Relaxed structures: Pm-3m HoRh(110) on F-43m BAs(110)

1 cell of HoRh(110) on 1 of BAs(110), with [001] along [1-10]; the film is strained by +0.2% and +0.2% in the plane and −0.1% along its normal. The learned potential PET-MAD placed the film on the substrate, for up to three pairs of terminations. DFT then relaxed up to 6 Å on each side of the interface, with the rest of the substrate held and the rest of the film rigid, and the same atoms of each slab alone.

The interface (14 As, 14 B, 5 Ho and 5 Rh atoms), relaxed in r2SCAN+rVV10:
38
Lattice="3.3803 0 0 0 4.7805 0 0 0 48" pbc="T T F"
As 3.377 1.116 7.157
B 1.687 2.119 7.684
As 1.69 3.611 8.998
B 3.379 4.776 8.983
As 0.003 1.188 10.684
B 1.693 2.383 10.701
B 0 0 12.377
As 1.69 3.585 12.377
As 0 1.195 14.067
B 1.69 2.39 14.067
B 0 0 15.757
As 1.69 3.585 15.757
As 0 1.195 17.447
B 1.69 2.39 17.447
B 0 0 19.137
As 1.69 3.585 19.137
As 0 1.195 20.827
B 1.69 2.39 20.827
B 0 0 22.517
As 1.69 3.585 22.517
As 0 1.195 24.208
B 1.69 2.39 24.208
As 1.691 3.586 25.892
B 0 4.772 25.899
B 1.691 2.355 27.541
As 0.001 1.196 27.603
As 1.691 3.579 29.209
B 0 4.746 29.25
Ho 1.69 1.31 31.091
Rh 0 3.713 31.286
Rh 0 1.378 33.472
Ho 1.69 3.758 33.567
Ho 1.69 1.387 35.899
Rh 3.38 3.777 35.899
Ho 1.692 3.775 38.309
Rh 0 1.384 38.395
Rh 0.002 3.769 40.529
Ho 1.691 1.386 40.794

The strained slab of Pm-3m HoRh(110) alone (5 Ho and 5 Rh atoms), relaxed in r2SCAN+rVV10:
10
Lattice="3.3803 0 0 0 4.7805 0 0 0 23.04" pbc="T T F"
Ho 1.689 1.418 6.712
Rh 3.379 3.806 6.979
Rh 3.379 1.418 9.103
Ho 1.689 3.808 9.14
Ho 1.689 1.418 11.518
Rh 3.379 3.808 11.518
Ho 1.692 3.806 13.929
Rh 3.38 1.415 14.014
Rh 0.001 3.8 16.149
Ho 1.69 1.417 16.413
